Relaxed structures from a DFT study of one Ta atom on free-standing monolayer 1H-MoTe2 with two Te vacancies, one in each face and as close as they can be

They can include metastable forms and reference structures, such as a clean host or a free molecule. Learned potentials proposed many of the starting structures, and made any amorphous part.

A slab (Mo21TaTe40, net moment 3 μB), relaxed in r2SCAN+rVV10:
62
Lattice="15.928 3.0653 0 -10.6187 12.2614 0 0 0 18" pbc="T T F"
Te -1.719 3.038 7.15
Te 7.096 12.275 7.15
Te 1.68 2.937 7.225
Te 5.268 3.014 7.246
Te 8.866 3.047 7.232
Te 12.485 3.059 7.218
Te -3.53 6.099 7.222
Te 0.006 6.105 7.245
Te 3.514 6.068 7.233
Te 7.067 6.091 7.218
Te 10.635 6.099 7.23
Te -5.315 9.177 7.24
Te -1.765 9.185 7.226
Te 1.79 9.2 7.234
Te 5.302 9.179 7.235
Te 8.841 9.175 7.218
Te -7.212 12.207 7.22
Te -3.579 12.246 7.238
Te 0.007 12.257 7.246
Te 3.596 12.322 7.216
Mo -3.504 4.045 9.008
Mo -0.029 4.03 9.024
Mo 3.474 4.013 9.026
Mo 7.073 4.054 9.022
Mo 10.667 4.057 9.02
Mo 14.277 4.107 9.029
Mo -5.309 7.112 9.015
Mo -1.776 7.139 9.022
Mo 1.78 7.146 9.026
Mo 5.298 7.105 9.017
Mo 8.838 7.126 9.012
Mo -7.125 10.184 9.021
Mo -3.537 10.202 9.025
Mo 0.01 10.203 9.028
Mo 3.559 10.248 9.021
Mo 7.077 10.226 9.005
Mo -5.387 13.228 9.027
Mo -1.788 13.269 9.027
Mo 1.812 13.293 9.015
Mo 5.405 13.344 9.025
Mo 1.567 0.875 9.07
Ta 5.193 15.234 10.66
Te 1.687 2.941 10.836
Te 5.276 3.021 10.802
Te 8.867 3.052 10.813
Te 12.497 3.058 10.828
Te -3.535 6.093 10.811
Te 0.001 6.108 10.803
Te 3.523 6.075 10.814
Te 7.072 6.098 10.814
Te 10.628 6.11 10.796
Te -5.317 9.166 10.8
Te -1.766 9.182 10.823
Te 1.794 9.203 10.82
Te 5.311 9.172 10.794
Te 8.836 9.173 10.804
Te -7.207 12.213 10.838
Te -3.576 12.245 10.818
Te 0.014 12.263 10.804
Te 3.606 12.336 10.829
Te 7.061 12.265 10.844
Te -1.749 3.012 10.85

A slab (Mo21TaTe40, net moment 3 μB), relaxed in r2SCAN+rVV10:
62
Lattice="15.928 3.0653 0 -10.6187 12.2614 0 0 0 18" pbc="T T F"
Te 1.751 3.048 7.15
Te 3.541 12.295 7.15
Te -1.654 2.954 7.218
Te 5.33 3.043 7.234
Te 12.548 3.028 7.225
Te 8.918 3.05 7.232
Te -3.504 6.08 7.237
Te 0.021 6.11 7.24
Te 3.564 6.109 7.217
Te 7.121 6.116 7.217
Te 10.686 6.096 7.246
Te -5.307 9.18 7.246
Te -1.76 9.182 7.226
Te 1.795 9.196 7.222
Te 5.331 9.201 7.23
Te 8.859 9.196 7.232
Te -7.157 12.255 7.216
Te -3.551 12.253 7.233
Te 0.022 12.255 7.245
Te 7.039 12.324 7.217
Mo 1.672 1.049 9.025
Mo -3.45 4.023 9.026
Mo 0.054 4.039 9.02
Mo 10.719 4.043 9.025
Mo 3.535 4.057 9.005
Mo 7.129 4.076 9.017
Mo -5.286 7.119 9.026
Mo -1.755 7.139 9.025
Mo 1.808 7.149 9.014
Mo 5.34 7.132 9.012
Mo 8.882 7.14 9.021
Mo -7.107 10.225 9.015
Mo -3.529 10.21 9.027
Mo 0.018 10.195 9.021
Mo 3.561 10.246 9.008
Mo 7.084 10.25 9.02
Mo -5.342 13.26 9.021
Mo -1.767 13.272 9.025
Mo 1.837 13.263 9.023
Mo 5.237 13.351 9.029
Mo 14.388 3.962 9.07
Ta -10.478 12.182 10.66
Te -1.661 2.955 10.837
Te 1.777 3.023 10.844
Te 12.54 3.032 10.835
Te 5.332 3.055 10.793
Te 8.908 3.055 10.813
Te -3.504 6.083 10.817
Te 0.032 6.114 10.8
Te 3.568 6.106 10.804
Te 7.114 6.117 10.813
Te 10.676 6.1 10.801
Te -5.315 9.183 10.803
Te -1.757 9.182 10.822
Te 1.803 9.194 10.81
Te 5.325 9.19 10.795
Te 8.854 9.194 10.813
Te 0.021 12.25 10.802
Te -7.175 12.257 10.829
Te -3.555 12.255 10.819
Te 7.034 12.334 10.828
Te 3.578 12.281 10.85

A slab (Mo21TaTe40, net moment 3 μB), relaxed in r2SCAN+rVV10:
62
Lattice="15.928 3.0653 0 -10.6187 12.2614 0 0 0 18" pbc="T T F"
Te -7.11 12.215 7.149
Te -1.727 2.97 7.217
Te 1.734 2.97 7.216
Te 5.292 3.05 7.231
Te 12.41 3.027 7.151
Te 8.852 3.066 7.219
Te -3.529 6.094 7.235
Te 0.011 6.11 7.248
Te 3.533 6.109 7.234
Te 7.069 6.144 7.218
Te 10.626 6.128 7.235
Te -5.317 9.188 7.246
Te -1.764 9.18 7.228
Te 1.794 9.221 7.238
Te 5.303 9.241 7.247
Te 8.825 9.232 7.234
Te -3.554 12.252 7.222
Te 0.005 12.259 7.242
Te 3.577 12.388 7.222
Te 7.03 12.388 7.226
Mo 1.749 0.896 9.028
Mo 0.006 4.028 9.016
Mo 3.506 4.044 9.02
Mo 14.18 3.959 9.025
Mo 7.079 4.094 9.013
Mo 10.645 4.067 9.006
Mo -5.303 7.13 9.026
Mo -1.771 7.133 9.029
Mo 12.423 7.104 9.022
Mo 1.784 7.159 9.028
Mo 5.303 7.158 9.022
Mo 8.832 7.168 9.018
Mo -3.53 10.214 9.023
Mo 0.003 10.206 9.027
Mo -7.099 10.255 9.024
Mo 3.547 10.296 9.028
Mo 7.065 10.296 9.026
Mo -5.346 13.254 9.008
Mo -1.788 13.286 9.016
Mo 1.782 13.324 9.022
Mo 5.302 13.514 9.073
Ta 0 0.136 10.658
Te -1.72 2.953 10.83
Te 1.728 2.959 10.83
Te 5.304 3.05 10.796
Te 8.853 3.071 10.805
Te 12.419 3.062 10.846
Te -3.529 6.089 10.821
Te 0.012 6.101 10.804
Te 3.537 6.106 10.813
Te 7.072 6.137 10.815
Te 10.615 6.124 10.795
Te -5.312 9.19 10.803
Te -1.766 9.182 10.824
Te 1.791 9.219 10.82
Te 5.305 9.23 10.802
Te 8.826 9.221 10.814
Te -3.556 12.259 10.812
Te -0.004 12.266 10.802
Te 3.579 12.379 10.839
Te 7.03 12.378 10.838
Te -7.118 12.254 10.851

A slab (Mo21TaTe40, net moment 5 μB), relaxed in r2SCAN+rVV10:
62
Lattice="15.928 3.0653 0 -10.6187 12.2614 0 0 0 18" pbc="T T F"
Te 12.081 2.987 6.959
Te -6.864 12.113 7.038
Te 0.041 6.143 7.137
Te -1.755 2.951 7.182
Te 5.249 3.003 7.195
Te 8.688 3.048 7.188
Te -3.506 6.053 7.203
Te 3.513 6.081 7.235
Te 10.547 6.11 7.227
Te 7.004 6.161 7.21
Te -5.218 9.115 7.192
Te -1.715 9.139 7.21
Te 8.821 9.238 7.222
Te 1.86 9.266 7.231
Te 5.305 9.308 7.21
Te -3.471 12.206 7.191
Te 0.017 12.242 7.216
Te 7.114 12.44 7.19
Te 1.707 2.788 7.258
Te 3.732 12.643 7.32
Mo 2.204 0.593 9
Ta -0.147 1.451 8.999
Mo 3.503 3.974 9
Mo 10.443 4.011 9
Mo 6.958 4.087 9
Mo 13.308 4.065 9
Mo -0.002 4.218 9
Mo -5.255 7.105 9
Mo -1.721 7.075 9
Mo 12.376 7.087 9
Mo 1.76 7.156 9
Mo 5.263 7.22 9
Mo 8.788 7.168 9
Mo -6.942 10.19 9
Mo -3.484 10.17 9
Mo 0.032 10.201 9
Mo 7.067 10.34 9
Mo 3.616 10.409 9
Mo -5.232 13.216 9
Mo -1.776 13.276 9
Mo 1.697 13.456 9
Mo 5.724 13.84 9
Te 1.706 2.788 10.742
Te 3.732 12.643 10.68
Te -1.755 2.951 10.818
Te 5.249 3.003 10.805
Te 8.688 3.048 10.813
Te -3.506 6.053 10.797
Te 3.513 6.081 10.764
Te 10.547 6.11 10.773
Te 7.004 6.161 10.79
Te -5.218 9.115 10.808
Te -1.716 9.139 10.79
Te 8.821 9.238 10.777
Te 1.86 9.266 10.769
Te 5.306 9.308 10.79
Te -3.472 12.206 10.809
Te 0.017 12.242 10.784
Te 7.114 12.44 10.81
Te 0.041 6.143 10.863
Te 12.081 2.987 11.041
Te -6.864 12.113 10.962

A slab (Mo21TaTe40, net moment 3 μB), relaxed in r2SCAN+rVV10:
62
Lattice="15.928 3.0653 0 -10.6187 12.2614 0 0 0 18" pbc="T T F"
Te 1.886 3.421 6.809
Te -0.007 6.249 7.014
Te -1.637 2.791 7.092
Te 12.442 2.982 7.143
Te 3.642 6.246 7.11
Te 3.492 12.294 7.105
Te 5.392 3.027 7.161
Te 8.888 3.063 7.186
Te -3.529 6.078 7.173
Te 10.649 6.1 7.158
Te 7.127 6.172 7.195
Te -5.369 9.232 7.239
Te -1.824 9.201 7.184
Te 1.787 9.224 7.163
Te 5.357 9.293 7.218
Te 8.819 9.281 7.247
Te -3.599 12.24 7.219
Te -0.041 12.231 7.152
Te 6.961 12.507 7.427
Te -7.396 12.393 7.643
Mo 0.63 1.285 7.97
Mo 0.037 4.18 8.724
Mo 3.657 4.159 8.85
Mo 12.472 7.028 8.907
Mo -1.728 7.115 8.929
Mo 1.783 7.122 8.901
Mo 14.299 3.634 8.964
Mo 7.109 4.106 8.974
Mo 10.689 4.06 8.965
Mo -5.269 7.155 9.001
Mo 5.346 7.203 8.987
Mo 8.906 7.17 8.983
Mo -3.566 10.204 9.03
Mo -0.018 10.198 8.954
Mo 3.539 10.255 8.982
Mo 1.723 13.226 8.969
Mo -1.772 13.261 8.971
Mo 4.918 13.502 9.029
Mo 5.379 1.065 9.094
Mo 7.04 10.315 9.058
Mo -6.96 10.212 9.195
Ta -9.158 12.107 9.851
Te 1.732 2.694 10.16
Te -1.596 2.842 10.572
Te -3.46 6.009 10.712
Te 0.042 6.031 10.691
Te 3.537 6.116 10.728
Te 10.715 6.107 10.741
Te 1.764 9.151 10.727
Te 12.447 2.977 10.819
Te 5.327 3.138 10.79
Te 8.896 3.067 10.752
Te 7.131 6.163 10.771
Te -1.748 9.131 10.759
Te 5.291 9.235 10.806
Te 8.864 9.229 10.789
Te -0.028 12.214 10.769
Te -3.445 12.251 10.831
Te -5.216 9.095 10.905
Te 3.441 12.261 10.857
Te 6.895 12.485 10.86
Te -6.732 12.18 11.191

A slab (Mo21TaTe40, net moment 3 μB), relaxed in r2SCAN+rVV10:
62
Lattice="15.928 3.0653 0 -10.6187 12.2614 0 0 0 18" pbc="T T F"
Te -6.682 12.156 6.927
Te -5.115 9.041 7.115
Te 12.261 2.978 7.199
Te 5.307 3.083 7.246
Te 0.088 6.083 7.223
Te -1.668 9.106 7.25
Te 5.341 9.314 7.245
Te -3.421 12.21 7.248
Te 3.484 12.424 7.2
Te 8.83 3.068 7.29
Te -3.432 5.975 7.287
Te 3.566 6.095 7.325
Te 10.653 6.107 7.295
Te 7.091 6.172 7.291
Te 1.856 9.215 7.295
Te 8.852 9.262 7.269
Te -0.011 12.206 7.252
Te 6.945 12.646 7.292
Te -1.606 2.735 7.486
Te 1.803 2.729 7.508
Ta -8.598 12.064 8.795
Mo -6.727 10.16 8.939
Mo -5.208 7.125 9.026
Mo -3.474 10.117 9.012
Mo 7.063 10.418 9.001
Mo -5.219 13.28 9
Mo 4.794 13.836 9.023
Mo 3.613 4.03 9.131
Mo 7.048 4.083 9.067
Mo 10.576 4.082 9.106
Mo 0.113 4.22 9.15
Mo 12.435 7.025 9.111
Mo -1.672 7.068 9.059
Mo 1.788 7.145 9.084
Mo 8.882 7.186 9.063
Mo 5.33 7.254 9.061
Mo 0.038 10.197 9.061
Mo 3.616 10.364 9.053
Mo -1.727 13.251 9.07
Mo 1.669 13.257 9.095
Mo 13.841 3.625 9.189
Mo 0.212 1.532 9.4
Te 6.974 12.709 10.588
Te -3.469 6.048 10.843
Te 7.086 6.177 10.837
Te -1.718 9.133 10.837
Te 1.865 9.244 10.835
Te 8.834 9.312 10.787
Te 5.38 9.356 10.831
Te -3.501 12.187 10.805
Te -1.69 2.848 10.919
Te 5.343 3.009 10.885
Te 8.792 3.05 10.87
Te 10.61 6.133 10.89
Te 3.594 6.156 10.862
Te -5.193 9.114 10.864
Te -6.909 12.232 10.854
Te -0.039 12.183 10.903
Te 3.543 12.431 10.911
Te 1.778 3.067 11.037
Te 0.057 6.186 10.956
Te 12.18 2.942 11.073

A slab (Mo21TaTe40, net moment 3 μB), relaxed in r2SCAN+rVV10:
62
Lattice="15.928 3.0653 0 -10.6187 12.2614 0 0 0 18" pbc="T T F"
Te 1.907 3.42 6.893
Te -0.016 6.315 7.077
Te -1.488 2.762 7.236
Te 12.511 2.912 7.168
Te 5.363 3.048 7.227
Te -3.503 6.056 7.23
Te 10.739 6.075 7.212
Te 7.153 6.163 7.239
Te 3.61 6.254 7.244
Te -5.344 9.193 7.222
Te 1.756 9.241 7.214
Te -0.086 12.227 7.212
Te 3.407 12.199 7.166
Te 8.908 3.056 7.271
Te -1.832 9.226 7.252
Te 5.343 9.292 7.266
Te 8.829 9.255 7.297
Te -3.641 12.253 7.276
Te -7.322 12.412 7.463
Te 6.891 12.543 7.489
Mo 0.803 1.848 8.712
Mo 0.168 4.37 8.891
Mo 14.409 3.351 8.989
Mo -3.367 3.946 8.964
Mo 10.78 4.043 9.011
Mo 3.584 4.12 8.959
Mo 7.096 4.115 9.027
Mo -1.742 7.139 8.995
Mo 8.959 7.13 9.025
Mo -5.259 7.152 9.038
Mo 1.716 7.209 8.988
Mo 5.396 7.234 9.039
Mo -0.021 10.221 9.032
Mo -1.806 13.233 9.037
Mo 5.306 1.089 9.118
Mo -3.61 10.201 9.068
Mo 3.505 10.184 9.067
Mo 7.037 10.297 9.102
Mo 1.673 13.175 9.053
Mo -6.915 10.195 9.156
Mo 4.751 13.259 9.156
Ta -9.155 11.785 9.448
Te -1.407 2.717 10.536
Te 3.554 6.178 10.746
Te 1.852 3.121 10.766
Te 5.322 3.133 10.844
Te 8.922 3.075 10.777
Te -3.456 6.001 10.767
Te 10.792 6.08 10.787
Te 0.006 6.186 10.837
Te 7.166 6.156 10.821
Te -1.794 9.167 10.811
Te 1.725 9.17 10.842
Te 8.879 9.204 10.815
Te 12.537 2.954 10.859
Te -5.251 9.1 10.943
Te 5.313 9.227 10.876
Te -0.097 12.217 10.866
Te -3.554 12.254 10.868
Te 6.917 12.418 10.908
Te 3.318 12.143 11.027
Te -6.974 12.214 11.107

A slab (Mo21TaTe40, net moment 3 μB), relaxed in r2SCAN+rVV10:
62
Lattice="15.928 3.0653 0 -10.6187 12.2614 0 0 0 18" pbc="T T F"
Te 7.317 11.969 6.897
Te -5.143 9.12 7.08
Te 1.577 3.04 7.169
Te 5.201 2.992 7.215
Te -1.758 3.214 7.166
Te -3.495 6.123 7.217
Te 7.07 6.053 7.241
Te 0.012 6.225 7.213
Te 8.92 9.076 7.246
Te 5.267 9.161 7.228
Te -7.481 12.173 7.239
Te -3.624 12.269 7.233
Te 0.012 12.295 7.224
Te 8.909 3.055 7.299
Te 3.502 6.087 7.273
Te 10.684 6.055 7.267
Te -1.715 9.237 7.255
Te 1.811 9.289 7.277
Te 12.725 3.09 7.488
Te 3.785 12.396 7.463
Mo 6.51 13.714 8.715
Mo -6.918 9.935 8.895
Mo 1.009 1.177 8.989
Mo 3.42 3.972 9.013
Mo 7.004 4.006 9.027
Mo 8.876 7.039 9.041
Mo 5.325 7.126 9.028
Mo -5.234 7.173 8.991
Mo -1.758 7.171 9.034
Mo 1.743 7.211 9.038
Mo -3.566 10.203 8.998
Mo 7.084 10.165 8.961
Mo -5.518 13.207 8.966
Mo -1.797 13.243 9.04
Mo -3.551 4.136 9.069
Mo 10.708 4.086 9.103
Mo -0.046 4.228 9.054
Mo 3.597 10.187 9.118
Mo 0.02 10.289 9.07
Mo 14.419 4.584 9.155
Mo 1.665 13.156 9.156
Ta 4.166 14.298 9.445
Te -7.562 12.125 10.539
Te 8.881 9.162 10.748
Te 5.178 2.945 10.789
Te 8.841 3.038 10.817
Te 7.058 6.046 10.823
Te 3.511 6.066 10.779
Te -3.541 6.184 10.844
Te -5.264 9.165 10.841
Te -1.783 9.233 10.813
Te 5.36 9.153 10.845
Te 7.086 12.165 10.767
Te -3.694 12.256 10.77
Te 1.599 2.996 10.861
Te 12.608 3.131 10.908
Te 10.644 6.113 10.877
Te 0.009 6.239 10.867
Te 1.769 9.214 10.87
Te -0.113 12.262 10.945
Te -1.762 3.317 11.027
Te 3.446 12.196 11.103

A slab (Mo21TaTe40, net moment 3 μB), relaxed in r2SCAN+rVV10:
62
Lattice="15.928 3.0653 0 -10.6187 12.2614 0 0 0 18" pbc="T T F"
Te 3.444 12.198 6.894
Te -1.764 3.32 6.974
Te 1.597 2.997 7.14
Te 12.604 3.132 7.092
Te 10.641 6.116 7.124
Te 0.007 6.241 7.134
Te 1.767 9.216 7.131
Te -0.115 12.264 7.057
Te 5.176 2.946 7.213
Te 8.838 3.041 7.185
Te 7.056 6.048 7.178
Te 3.509 6.068 7.223
Te -3.543 6.187 7.157
Te -5.266 9.168 7.162
Te -1.786 9.236 7.189
Te 5.359 9.156 7.156
Te 7.084 12.167 7.233
Te -3.696 12.259 7.233
Te 8.88 9.165 7.254
Te -7.564 12.126 7.463
Ta 4.163 14.301 8.553
Mo 14.414 4.587 8.845
Mo 1.665 13.157 8.844
Mo -3.554 4.138 8.933
Mo 10.706 4.089 8.898
Mo -0.048 4.229 8.947
Mo 3.595 10.191 8.882
Mo 0.018 10.291 8.932
Mo 1.006 1.178 9.011
Mo 3.418 3.974 8.989
Mo 7.002 4.008 8.975
Mo 8.874 7.041 8.961
Mo 5.323 7.128 8.973
Mo -5.236 7.175 9.011
Mo -1.76 7.173 8.968
Mo 1.741 7.213 8.963
Mo -3.568 10.206 9.005
Mo 7.082 10.169 9.04
Mo -5.52 13.209 9.036
Mo -1.798 13.245 8.962
Mo -6.92 9.936 9.108
Mo 6.507 13.714 9.285
Te 12.723 3.092 10.512
Te 3.785 12.4 10.537
Te 8.907 3.058 10.703
Te 3.5 6.089 10.728
Te 10.682 6.058 10.735
Te -1.716 9.239 10.747
Te 1.81 9.292 10.724
Te 1.574 3.041 10.832
Te 5.199 2.994 10.787
Te -1.76 3.216 10.834
Te -3.497 6.125 10.786
Te 7.068 6.055 10.76
Te 0.01 6.226 10.788
Te 8.918 9.079 10.755
Te 5.264 9.163 10.773
Te -7.485 12.175 10.763
Te -3.625 12.272 10.77
Te 0.011 12.297 10.778
Te -5.145 9.123 10.923
Te 7.314 11.971 11.106
